Relaxed structures from a DFT study of the reaction N-SiH2(NEt2)* + NH3 → N-SiH2(NH2)* + HNEt2 (co-reactant's ligand exchange; following N-H* + SiH2(NEt2)2 → N-SiH2(NEt2)* + HNEt2; the grafted Si is bonded to one NH of the surface) on β-Si3N4(0001) with 6.0 NH2 and 6.0 NH per nm²

They can include metastable forms and reference structures, such as a clean host or a free molecule. Learned potentials proposed many of the starting structures, and made any amorphous part.

A slab (C4H59N71Si46), relaxed in r2SCAN+rVV10 with the first 60 atoms held:
180
Lattice="13.1581 0 0 -6.5791 11.3953 0 0 0 27.5" pbc="T T F"
H 10.907 0.976 6
H 6.859 1.361 6
H 1.971 1.461 6
H 4.328 4.775 6
H 0.28 5.159 6
H 8.55 5.26 6
H -2.251 8.573 6
H 6.859 8.958 6
H 1.971 9.058 6
H 4.546 1.866 6.36
H -0.657 2.727 6.36
H 9.269 3.005 6.359
H -2.033 5.664 6.36
H 5.922 6.525 6.36
H 2.689 6.803 6.359
H 4.546 9.463 6.36
H -0.657 10.323 6.36
H -3.89 10.602 6.359
N 8.772 0 7.197
Si 10.487 0.212 7.197
Si 7.731 1.379 7.197
Si 1.52 2.207 7.197
N -0.203 2.392 7.197
N 4.609 2.426 7.197
N 8.752 2.779 7.197
N 2.193 3.798 7.197
Si 3.908 4.011 7.197
Si 1.152 5.177 7.197
Si 8.099 6.006 7.197
N -1.97 6.225 7.197
N 6.376 6.191 7.197
N 2.173 6.577 7.197
N -4.386 7.597 7.197
Si -2.672 7.809 7.197
Si 7.731 8.975 7.197
Si 1.52 9.804 7.197
N -0.203 9.989 7.197
N 4.609 10.023 7.197
N -4.406 10.375 7.197
N 4.386 0 8.649
N 10.985 1.02 8.649
N 1.97 1.372 8.649
N 6.783 1.406 8.649
Si 5.059 1.591 8.649
Si -1.152 2.42 8.649
Si 9.251 3.586 8.649
N -2.193 3.799 8.649
N 4.406 4.818 8.649
N 0.203 5.205 8.649
N 8.549 5.171 8.649
Si -1.52 5.389 8.649
Si 5.427 6.218 8.649
Si 2.672 7.384 8.649
N 4.386 7.597 8.649
N -2.173 8.617 8.649
N 1.97 8.969 8.649
N 6.782 9.003 8.649
Si 5.059 9.188 8.649
Si -1.152 10.017 8.649
Si -3.908 11.183 8.649
N 8.77 -0.001 10.13
Si 10.489 0.201 10.098
Si 7.737 1.391 10.103
Si 1.507 2.209 10.102
N -0.22 2.391 10.098
N 4.618 2.413 10.095
N 8.762 2.792 10.097
N 2.193 3.797 10.123
Si 3.912 3.998 10.101
Si 1.158 5.187 10.107
Si 8.085 6.005 10.102
N -1.96 6.211 10.096
N 6.361 6.187 10.094
N 2.179 6.591 10.091
N -4.386 7.595 10.13
Si -2.665 7.796 10.101
Si 7.74 8.987 10.101
Si 1.503 9.803 10.104
N -0.222 9.989 10.095
N 4.616 10.012 10.092
N -4.399 10.391 10.096
Si 2.669 7.402 11.547
Si 5.078 9.176 11.543
N 4.381 0.006 11.649
N 10.984 1.003 11.556
N 1.945 1.379 11.559
N 6.797 1.421 11.558
Si 5.076 1.593 11.561
Si -1.166 2.409 11.556
Si 9.248 3.603 11.557
N 4.407 4.798 11.554
N 0.224 5.216 11.564
N 8.53 5.174 11.559
Si -1.493 5.387 11.558
Si 5.412 6.2 11.552
N 4.388 7.595 11.636
N -2.179 8.604 11.554
N 1.945 8.974 11.562
N 6.796 9.017 11.554
Si -1.173 10.01 11.551
Si -3.917 11.204 11.559
N -2.192 3.799 11.655
N -0.165 2.408 12.944
N 4.572 2.462 12.943
N 8.753 2.725 12.94
N 6.416 6.217 12.933
N -2.027 6.258 12.923
N 2.196 6.527 12.928
N -0.169 10.028 12.931
N 4.558 10.038 12.922
N -4.412 10.326 12.942
Si 10.471 0.213 13.006
Si 7.72 1.362 13.027
Si 1.535 2.213 13.025
Si 3.888 4.027 13.022
Si 8.11 6.011 13.015
Si -2.691 7.825 13.016
Si 7.717 8.964 13.021
Si 1.521 9.81 13.026
Si 1.152 5.178 13.05
N 2.184 3.797 13.164
N 8.763 7.6 13.188
N 2.192 11.391 13.183
H 4.185 1.831 13.642
H 9.484 2.714 13.646
H 2.966 6.45 13.594
H 6.065 6.879 13.623
H 4.212 9.398 13.63
H -3.662 10.293 13.631
H -0.513 10.706 13.61
H -0.589 2.932 13.702
H -2.31 5.639 13.675
H 1.785 7.93 14.328
N 6.745 1.278 14.44
N 2.086 1.393 14.441
N 4.303 4.94 14.424
N -2.233 8.711 14.429
N 6.716 8.895 14.432
N 10.961 1.047 14.452
N 8.611 5.174 14.459
N 0.324 5.367 14.532
H -0.25 6.202 14.548
H -1.244 8.884 14.542
N 1.943 8.93 14.452
H 1.777 0.445 14.599
H 11.967 1.103 14.56
H 8.217 4.245 14.556
H 5.271 5.128 14.632
H 6.072 9.656 14.592
H 6.101 2.024 14.653
H -0.226 4.633 14.973
H 10.564 0.574 15.258
H 7.229 0.924 15.257
H 2.052 1.947 15.285
H 3.753 4.755 15.25
H 8.398 5.722 15.284
H -2.639 8.359 15.286
H 7.216 8.661 15.279
H 10.946 2.845 15.5
H 10.415 4.381 15.53
N -1.974 3.781 15.825
H -0.373 10.251 15.814
Si 2.475 9.377 16.006
H 3.814 10.037 16.022
H -1.967 3.768 16.838
H 2.627 8.098 16.762
C 0.007 10.326 16.834
N 1.455 10.54 16.781
H 8.952 1.756 16.865
H -0.067 8.181 17.158
H -0.459 11.224 17.254
H 7.362 1.683 17.629
C -0.422 9.099 17.633
C 8.411 1.405 17.748
H -1.511 9.046 17.7
C 1.993 11.293 17.912
H 3.057 11.061 18.02
H 8.798 1.935 18.622
H -0.023 9.125 18.649
H 1.519 10.969 18.849

A slab (C4H59N71Si46), relaxed in r2SCAN+rVV10 with the first 60 atoms held:
180
Lattice="13.1581 0 0 -6.5791 11.3953 0 0 0 27.5" pbc="T T F"
H 10.907 0.976 6
H 6.859 1.361 6
H 1.971 1.461 6
H 4.328 4.775 6
H 0.28 5.159 6
H 8.55 5.26 6
H -2.251 8.573 6
H 6.859 8.958 6
H 1.971 9.058 6
H 4.546 1.866 6.36
H -0.657 2.727 6.36
H 9.269 3.005 6.359
H -2.033 5.664 6.36
H 5.922 6.525 6.36
H 2.689 6.803 6.359
H 4.546 9.463 6.36
H -0.657 10.323 6.36
H -3.89 10.602 6.359
N 8.772 0 7.197
Si 10.487 0.212 7.197
Si 7.731 1.379 7.197
Si 1.52 2.207 7.197
N -0.203 2.392 7.197
N 4.609 2.426 7.197
N 8.752 2.779 7.197
N 2.193 3.798 7.197
Si 3.908 4.011 7.197
Si 1.152 5.177 7.197
Si 8.099 6.006 7.197
N -1.97 6.225 7.197
N 6.376 6.191 7.197
N 2.173 6.577 7.197
N -4.386 7.597 7.197
Si -2.672 7.809 7.197
Si 7.731 8.975 7.197
Si 1.52 9.804 7.197
N -0.203 9.989 7.197
N 4.609 10.023 7.197
N -4.406 10.375 7.197
N 4.386 0 8.649
N 10.985 1.02 8.649
N 1.97 1.372 8.649
N 6.783 1.406 8.649
Si 5.059 1.591 8.649
Si -1.152 2.42 8.649
Si 9.251 3.586 8.649
N -2.193 3.799 8.649
N 4.406 4.818 8.649
N 0.203 5.205 8.649
N 8.549 5.171 8.649
Si -1.52 5.389 8.649
Si 5.427 6.218 8.649
Si 2.672 7.384 8.649
N 4.386 7.597 8.649
N -2.173 8.617 8.649
N 1.97 8.969 8.649
N 6.782 9.003 8.649
Si 5.059 9.188 8.649
Si -1.152 10.017 8.649
Si -3.908 11.183 8.649
Si 10.493 0.199 10.103
Si 7.742 1.389 10.099
Si 1.504 2.209 10.101
N -0.221 2.392 10.095
N 4.618 2.416 10.091
N 8.763 2.791 10.094
N 2.192 3.8 10.131
Si 3.912 3.998 10.099
Si 1.159 5.191 10.103
Si 8.085 6.005 10.103
N -1.962 6.209 10.095
N 6.359 6.191 10.097
N 2.182 6.593 10.099
N 8.771 7.596 10.131
Si -2.665 7.795 10.1
Si 7.738 8.987 10.101
Si 1.507 9.801 10.11
N -0.217 9.984 10.09
N 4.617 10.007 10.099
N -4.402 10.389 10.091
N 2.195 11.392 10.129
N 6.8 1.421 11.546
Si 5.084 1.583 11.545
Si -1.168 10.007 11.545
Si -3.906 11.205 11.545
N 4.387 0.002 11.625
N 10.991 0.996 11.559
N 1.949 1.376 11.554
Si -1.165 2.404 11.558
Si 9.244 3.599 11.559
N 10.964 3.796 11.65
N 4.408 4.801 11.557
N 0.218 5.224 11.561
N 8.528 5.174 11.558
Si -1.505 5.382 11.557
Si 5.413 6.207 11.556
Si 2.665 7.404 11.562
N -2.168 8.597 11.552
N 1.94 8.971 11.577
N 6.795 9.018 11.56
Si 5.073 9.186 11.563
N 4.385 7.598 11.657
N -0.156 2.423 12.937
N 4.56 2.44 12.921
N 8.744 2.727 12.939
N -2.022 6.247 12.937
N 6.418 6.216 12.941
N 2.189 6.515 12.948
N -0.176 10.039 12.926
N -4.38 10.323 12.925
Si 10.47 0.228 13.026
Si 7.717 1.362 13.022
Si 1.537 2.205 13.019
Si 3.896 4.004 13.006
Si 1.145 5.157 13.024
Si 8.115 6.005 13.023
Si -2.683 7.821 13.013
Si 7.743 8.971 13.008
Si 1.511 9.815 13.045
N 4.563 10.047 12.951
N 2.193 3.796 13.184
N 8.769 7.596 13.181
N 2.19 11.393 13.176
H 4.181 1.807 13.622
H 9.496 2.679 13.627
H -0.497 3.096 13.622
H -2.436 5.615 13.622
H 2.952 6.46 13.62
H 6.064 6.858 13.644
H -3.62 10.272 13.603
H -0.516 10.729 13.596
H 4.22 9.417 13.672
N 10.909 1.144 14.422
N 6.725 1.263 14.412
N 2.099 1.373 14.428
N 4.38 4.845 14.449
N 0.145 5.096 14.431
N 8.669 5.178 14.434
H 1.789 7.97 14.401
N -2.236 8.732 14.41
H 1.801 0.415 14.548
H 11.888 1.356 14.547
H 5.383 4.961 14.543
H -1.255 8.963 14.487
N 1.896 8.975 14.498
N 6.783 8.989 14.456
H 6.173 9.795 14.544
H 8.372 4.222 14.569
H -0.519 5.848 14.555
H 6.099 2.012 14.659
H 7.125 0.779 15.211
H 10.497 0.793 15.277
H 2.004 1.898 15.286
H 4.006 4.393 15.276
H 0.647 4.909 15.288
H 8.611 5.711 15.29
H -2.601 8.376 15.283
H 7.372 8.913 15.277
H 5.318 7.946 15.448
H 4.28 6.684 15.501
N 4.453 7.616 15.873
H 5.095 0.127 16.068
Si 2.287 9.502 16.079
H 3.577 10.229 16.193
H -0.345 9.314 16.262
H 8.702 1.917 16.607
N 1.142 10.694 16.7
H 4.609 7.526 16.87
H 2.177 8.347 17.012
C -0.156 10.087 17.012
C -1.335 11.05 17.04
H 7.094 1.954 17.325
H -2.249 10.508 17.296
C 8.127 1.651 17.497
C 8.229 0.156 17.781
H 5.385 0.433 17.793
H -0.101 9.561 17.982
H 2.703 11.314 17.976
H 8.518 2.225 18.341
H 1.115 11.316 18.712

A slab (C4H59N71Si46), relaxed in r2SCAN+rVV10 with the first 60 atoms held:
180
Lattice="13.1581 0 0 -6.5791 11.3953 0 0 0 27.5" pbc="T T F"
H 10.907 0.976 6
H 6.859 1.361 6
H 1.971 1.461 6
H 4.328 4.775 6
H 0.28 5.159 6
H 8.55 5.26 6
H -2.251 8.573 6
H 6.859 8.958 6
H 1.971 9.058 6
H 4.546 1.866 6.36
H -0.657 2.727 6.36
H 9.268 3.005 6.359
H -2.033 5.664 6.36
H 5.922 6.525 6.36
H 2.69 6.803 6.359
H 4.546 9.463 6.36
H -0.657 10.323 6.36
H -3.89 10.602 6.359
N 8.772 0 7.197
Si 10.487 0.212 7.197
Si 7.731 1.378 7.197
Si 1.52 2.207 7.197
N -0.203 2.392 7.197
N 4.609 2.426 7.197
N 8.752 2.779 7.197
N 2.193 3.798 7.197
Si 3.908 4.011 7.197
Si 1.152 5.177 7.197
Si 8.099 6.006 7.197
N -1.97 6.225 7.197
N 6.376 6.19 7.197
N 2.173 6.577 7.197
N -4.386 7.597 7.197
Si -2.672 7.809 7.197
Si 7.731 8.975 7.197
Si 1.52 9.804 7.197
N -0.203 9.989 7.197
N 4.609 10.023 7.197
N -4.406 10.375 7.197
N 4.386 0 8.649
N 10.985 1.02 8.649
N 1.97 1.372 8.649
N 6.782 1.406 8.649
Si 5.059 1.591 8.649
Si -1.152 2.42 8.649
Si 9.251 3.586 8.649
N -2.193 3.798 8.649
N 4.406 4.818 8.649
N 0.203 5.205 8.649
N 8.549 5.171 8.649
Si -1.52 5.39 8.649
Si 5.427 6.218 8.649
Si 2.672 7.384 8.649
N 4.386 7.597 8.649
N -2.173 8.617 8.649
N 1.97 8.969 8.649
N 6.782 9.003 8.649
Si 5.059 9.188 8.649
Si -1.152 10.017 8.649
Si -3.908 11.183 8.649
Si 10.492 0.201 10.101
Si 7.738 1.389 10.102
Si 1.506 2.208 10.103
N -0.219 2.393 10.095
N 4.617 2.414 10.096
N 8.761 2.79 10.094
N 2.192 3.799 10.132
Si 3.914 3.998 10.102
Si 1.159 5.19 10.102
Si 8.085 6.007 10.101
N -1.962 6.212 10.094
N 6.359 6.19 10.095
N 2.181 6.592 10.097
N -4.386 7.597 10.128
Si -2.665 7.798 10.102
Si 7.739 8.987 10.102
Si 1.505 9.803 10.105
N -0.22 9.988 10.094
N 4.616 10.01 10.095
N -4.399 10.39 10.095
N 2.193 11.393 10.131
N 4.384 0.002 11.646
N 10.989 1.005 11.554
N 1.951 1.376 11.558
N 6.797 1.418 11.555
Si 5.078 1.587 11.557
Si -1.163 2.409 11.555
Si 9.244 3.6 11.556
N 10.964 3.798 11.648
N 4.408 4.802 11.557
N 0.215 5.222 11.557
N 8.53 5.173 11.554
Si -1.507 5.384 11.554
Si 5.416 6.206 11.557
Si 2.669 7.402 11.558
N -2.168 8.599 11.556
N 1.945 8.971 11.566
N 6.796 9.014 11.556
Si 5.078 9.186 11.554
Si -1.167 10.007 11.553
Si -3.913 11.198 11.558
N 4.387 7.599 11.653
N -0.155 2.426 12.935
N 4.572 2.454 12.94
N 8.746 2.729 12.938
N -2.026 6.246 12.935
N 6.419 6.213 12.94
N 2.189 6.515 12.943
N -0.164 10.031 12.933
N 4.572 10.062 12.933
N -4.404 10.32 12.94
Si 10.477 0.237 13.02
Si 7.72 1.365 13.024
Si 1.538 2.207 13.022
Si 3.901 4.021 13.02
Si 1.146 5.156 13.017
Si 8.114 6.004 13.017
Si -2.687 7.824 13.02
Si 7.724 8.958 13.02
Si 1.527 9.819 13.027
N 8.776 0.001 13.182
N 2.195 3.797 13.186
N 8.767 7.592 13.171
H 4.178 1.821 13.635
H 9.492 2.696 13.632
H -0.502 3.091 13.625
H -2.461 5.608 13.6
H 2.972 6.418 13.592
H 6.081 6.89 13.622
H -3.652 10.274 13.628
H -0.507 10.714 13.609
H 4.252 9.425 13.655
H 1.791 7.943 14.33
N 10.914 1.149 14.423
N 6.739 1.27 14.434
N 2.096 1.377 14.43
N 4.331 4.934 14.425
N 0.139 5.114 14.425
N 8.673 5.18 14.434
N -2.239 8.708 14.432
N 6.729 8.885 14.435
H -0.512 5.884 14.513
H -1.25 8.904 14.514
N 1.952 8.941 14.455
H 1.792 0.423 14.564
H 11.898 1.339 14.553
H 6.102 2.022 14.649
H 8.321 4.246 14.593
H 5.309 5.14 14.569
H 6.112 9.663 14.618
H 7.228 0.92 15.248
H 10.497 0.789 15.271
H 2.03 1.91 15.286
H 3.886 4.629 15.279
H 0.649 4.965 15.286
H 8.623 5.749 15.269
H -2.597 8.287 15.284
H 7.236 8.623 15.27
H -0.296 10.101 15.885
H -2.438 5.632 16.025
Si 2.519 9.401 15.992
H 3.865 10.042 15.987
H 8.898 1.846 16.74
N -2.488 6.338 16.754
H 2.653 8.119 16.754
N 1.522 10.579 16.776
H -1.543 6.68 16.894
C 0.081 10.347 16.879
H -0.414 11.285 17.156
H 7.364 1.724 17.606
H -2.741 5.851 17.607
H 0.132 8.294 17.566
C 8.429 1.491 17.661
C 2.089 11.392 17.85
H -1.401 9.127 17.882
C -0.316 9.247 17.86
H 3.167 11.209 17.893
H 8.847 2.055 18.499
H 1.692 11.077 18.825
H 0.021 9.47 18.874

A slab (C4H56N70Si46), relaxed in r2SCAN+rVV10 with the first 60 atoms held:
176
Lattice="13.1581 0 0 -6.5791 11.3953 0 0 0 27.5" pbc="T T F"
H 10.907 0.976 6
H 6.859 1.361 6
H 1.971 1.461 6
H 4.328 4.775 6
H 0.28 5.159 6
H 8.55 5.26 6
H -2.251 8.573 6
H 6.859 8.958 6
H 1.971 9.058 6
H 4.546 1.866 6.36
H -0.657 2.727 6.36
H 9.268 3.005 6.359
H -2.033 5.664 6.36
H 5.922 6.525 6.36
H 2.69 6.803 6.359
H 4.546 9.463 6.36
H -0.657 10.323 6.36
H -3.89 10.602 6.359
N 8.772 0 7.197
Si 10.487 0.212 7.197
Si 7.731 1.378 7.197
Si 1.52 2.207 7.197
N -0.203 2.392 7.197
N 4.609 2.426 7.197
N 8.752 2.779 7.197
N 2.193 3.798 7.197
Si 3.908 4.011 7.197
Si 1.152 5.177 7.197
Si 8.099 6.006 7.197
N -1.97 6.225 7.197
N 6.376 6.19 7.197
N 2.173 6.577 7.197
N -4.386 7.597 7.197
Si -2.672 7.809 7.197
Si 7.731 8.975 7.197
Si 1.52 9.804 7.197
N -0.203 9.989 7.197
N 4.609 10.023 7.197
N -4.406 10.375 7.197
N 4.386 0 8.649
N 10.985 1.02 8.649
N 1.97 1.372 8.649
N 6.782 1.406 8.649
Si 5.059 1.591 8.649
Si -1.152 2.42 8.649
Si 9.251 3.586 8.649
N -2.193 3.798 8.649
N 4.406 4.818 8.649
N 0.203 5.205 8.649
N 8.549 5.171 8.649
Si -1.52 5.39 8.649
Si 5.427 6.218 8.649
Si 2.672 7.384 8.649
N 4.386 7.597 8.649
N -2.173 8.617 8.649
N 1.97 8.969 8.649
N 6.782 9.003 8.649
Si 5.059 9.188 8.649
Si -1.152 10.017 8.649
Si -3.908 11.183 8.649
Si 10.492 0.201 10.101
Si 7.738 1.389 10.102
Si 1.506 2.208 10.102
N -0.219 2.393 10.094
N 4.618 2.413 10.096
N 8.76 2.792 10.095
N 2.192 3.799 10.132
Si 3.914 3.998 10.102
Si 1.158 5.189 10.102
Si 8.085 6.006 10.102
N -1.962 6.212 10.095
N 6.36 6.191 10.095
N 2.181 6.591 10.095
N -4.386 7.597 10.131
Si -2.665 7.798 10.101
Si 7.738 8.987 10.101
Si 1.505 9.803 10.105
N -0.219 9.987 10.094
N 4.616 10.01 10.095
N -4.399 10.389 10.095
N 2.193 11.393 10.132
N 4.385 0.001 11.647
N 10.99 1.004 11.554
N 1.953 1.377 11.556
N 6.798 1.417 11.555
Si 5.079 1.587 11.557
Si -1.163 2.41 11.555
Si 9.244 3.6 11.558
N 10.963 3.799 11.649
N 4.41 4.802 11.556
N 0.215 5.223 11.558
N 8.529 5.174 11.557
Si -1.506 5.386 11.557
Si 5.416 6.206 11.556
Si 2.667 7.4 11.556
N -2.17 8.6 11.555
N 1.946 8.97 11.565
N 6.794 9.015 11.556
Si 5.076 9.185 11.554
Si -1.166 10.007 11.554
Si -3.913 11.199 11.556
N 4.386 7.598 11.651
N -0.152 2.431 12.932
N 4.572 2.455 12.938
N 8.746 2.726 12.94
N 6.419 6.217 12.939
N -2.023 6.252 12.938
N 2.19 6.513 12.942
N -0.162 10.027 12.935
N 4.563 10.056 12.934
N -4.408 10.322 12.937
Si 10.477 0.236 13.02
Si 7.719 1.363 13.025
Si 1.541 2.209 13.019
Si 3.902 4.022 13.019
Si 1.145 5.157 13.019
Si 8.113 6.005 13.021
Si -2.689 7.824 13.016
Si 7.72 8.961 13.02
Si 1.529 9.813 13.028
N 8.774 -0.001 13.191
N 2.197 3.798 13.183
N 8.766 7.596 13.184
H 4.181 1.823 13.635
H 9.497 2.684 13.629
H -0.491 3.109 13.614
H -2.44 5.618 13.619
H 2.975 6.414 13.588
H 6.078 6.893 13.621
H 4.209 9.418 13.641
H -3.653 10.278 13.621
H -0.503 10.71 13.611
H 1.831 7.937 14.334
N 10.931 1.154 14.411
N 6.729 1.269 14.428
N 2.096 1.377 14.429
N 4.334 4.934 14.423
N 0.143 5.096 14.425
N 8.672 5.176 14.43
N -2.244 8.736 14.413
N 1.976 8.938 14.45
N 6.719 8.895 14.43
H 11.913 1.371 14.503
H -0.526 5.843 14.546
H -1.263 8.96 14.511
H 1.779 0.427 14.562
H 8.361 4.226 14.573
H 5.312 5.139 14.568
H 6.086 9.665 14.593
H 6.094 2.016 14.656
H 7.173 0.852 15.235
H 10.56 0.782 15.275
H 2.022 1.913 15.282
H 3.884 4.637 15.277
H 0.641 4.906 15.284
H 8.621 5.715 15.283
H -2.641 8.409 15.283
H 7.214 8.647 15.276
Si 2.403 9.461 16.018
H 3.693 10.204 16.063
H -0.239 9.226 16.345
H -0.773 10.885 16.509
H 8.955 0.945 16.775
H 2.558 8.202 16.804
N 1.29 10.552 16.751
C -0.093 10.134 16.939
C 8.29 0.374 17.435
H 7.405 1.008 17.581
H -1.532 9.49 18.414
C -0.501 9.849 18.38
H 3.327 10.963 18.622
C 9.001 0.159 18.768
H 0.145 9.09 18.826
H -0.448 10.748 18.996
H 9.291 1.117 19.208
H 1.788 11.026 19.481

A slab (H48N70Si46), relaxed in r2SCAN+rVV10 with the first 60 atoms held:
164
Lattice="13.1581 0 0 -6.5791 11.3953 0 0 0 27.5" pbc="T T F"
H 10.907 0.976 6
H 6.859 1.361 6
H 1.971 1.461 6
H 4.328 4.775 6
H 0.28 5.159 6
H 8.55 5.26 6
H -2.251 8.573 6
H 6.859 8.958 6
H 1.971 9.058 6
H 4.546 1.866 6.36
H -0.657 2.727 6.36
H 9.269 3.005 6.359
H -2.033 5.664 6.36
H 5.922 6.525 6.36
H 2.689 6.803 6.359
H 4.546 9.463 6.36
H -0.657 10.323 6.36
H -3.89 10.602 6.359
N 8.772 0 7.197
Si 10.487 0.212 7.197
Si 7.731 1.379 7.197
Si 1.52 2.207 7.197
N -0.203 2.392 7.197
N 4.609 2.426 7.197
N 8.752 2.779 7.197
N 2.193 3.798 7.197
Si 3.908 4.011 7.197
Si 1.152 5.177 7.197
Si 8.099 6.006 7.197
N -1.97 6.225 7.197
N 6.376 6.191 7.197
N 2.173 6.577 7.197
N -4.386 7.597 7.197
Si -2.672 7.809 7.197
Si 7.731 8.975 7.197
Si 1.52 9.804 7.197
N -0.203 9.989 7.197
N 4.609 10.023 7.197
N -4.406 10.375 7.197
N 4.386 0 8.649
N 10.985 1.02 8.649
N 1.97 1.372 8.649
N 6.783 1.406 8.649
Si 5.059 1.591 8.649
Si -1.152 2.42 8.649
Si 9.251 3.586 8.649
N -2.193 3.799 8.649
N 4.406 4.818 8.649
N 0.203 5.205 8.649
N 8.549 5.171 8.649
Si -1.52 5.389 8.649
Si 5.427 6.218 8.649
Si 2.672 7.384 8.649
N 4.386 7.597 8.649
N -2.173 8.617 8.649
N 1.97 8.969 8.649
N 6.782 9.003 8.649
Si 5.059 9.188 8.649
Si -1.152 10.017 8.649
Si -3.908 11.183 8.649
Si 10.492 0.202 10.103
Si 7.738 1.39 10.104
Si 1.506 2.208 10.102
N -0.219 2.393 10.094
N 4.619 2.413 10.096
N 8.76 2.792 10.095
N 2.193 3.799 10.132
Si 3.915 3.998 10.102
Si 1.159 5.188 10.101
Si 8.086 6.005 10.103
N -1.962 6.212 10.094
N 6.361 6.19 10.095
N 2.182 6.59 10.093
N -4.386 7.596 10.131
Si -2.665 7.798 10.102
Si 7.739 8.986 10.101
Si 1.505 9.803 10.103
N -0.219 9.988 10.093
N 4.617 10.01 10.094
N -4.399 10.389 10.094
N 2.193 11.394 10.132
N 4.385 0.003 11.645
N 10.989 1.005 11.556
N 1.951 1.376 11.556
N 6.798 1.42 11.559
Si 5.079 1.587 11.558
Si -1.164 2.41 11.555
Si 9.245 3.6 11.559
N -2.194 3.8 11.648
N 4.412 4.8 11.556
N 0.215 5.221 11.556
N 8.53 5.174 11.558
Si -1.506 5.386 11.556
Si 5.417 6.206 11.555
Si 2.669 7.399 11.553
N 4.387 7.596 11.65
N -2.17 8.601 11.556
N 1.947 8.969 11.559
N 6.794 9.014 11.555
Si 5.074 9.184 11.553
Si -1.165 10.008 11.553
Si -3.912 11.2 11.554
N -0.155 2.43 12.933
N 4.568 2.453 12.94
N 8.756 2.721 12.941
N 6.423 6.221 12.938
N -2.02 6.253 12.936
N 2.189 6.509 12.935
N -0.159 10.028 12.93
N 4.563 10.054 12.93
N -4.404 10.322 12.937
Si 10.48 0.234 13.025
Si 7.724 1.361 13.028
Si 1.538 2.208 13.019
Si 3.9 4.022 13.018
Si 1.144 5.154 13.017
Si 8.118 6.007 13.022
Si -2.682 7.827 13.02
Si 7.724 8.961 13.016
Si 1.532 9.813 13.021
N 2.196 3.796 13.184
N -4.388 7.599 13.188
N 2.196 11.391 13.19
H 4.163 1.82 13.628
H 9.507 2.675 13.63
H -0.495 3.104 13.618
H -2.432 5.62 13.621
H 2.97 6.419 13.587
H 6.075 6.887 13.626
H -3.647 10.278 13.618
H -0.503 10.697 13.618
H 4.225 9.43 13.655
H 1.758 7.922 14.283
N 10.928 1.132 14.429
N 6.727 1.284 14.432
N 2.096 1.376 14.428
N 4.337 4.935 14.424
N 0.145 5.099 14.424
N 8.677 5.177 14.428
N -2.238 8.728 14.426
N 1.966 8.91 14.428
N 6.724 8.922 14.438
H 11.912 1.355 14.5
H -0.521 5.848 14.55
H 1.784 0.425 14.562
H 6.075 2.035 14.602
H 8.379 4.222 14.566
H 5.32 5.119 14.564
H -1.257 8.93 14.559
H 6.124 9.728 14.568
H 10.619 0.658 15.27
H 7.205 0.996 15.275
H 2.029 1.912 15.282
H 3.897 4.617 15.277
H 0.642 4.904 15.283
H 8.634 5.71 15.285
H -2.665 8.402 15.282
H 7.267 8.75 15.276
Si 2.244 9.357 16.046
H 4.581 8.959 16.059
N 3.921 9.683 16.315
H 1.555 10.612 16.459
H 1.717 8.241 16.886
H 4.192 10.09 17.199
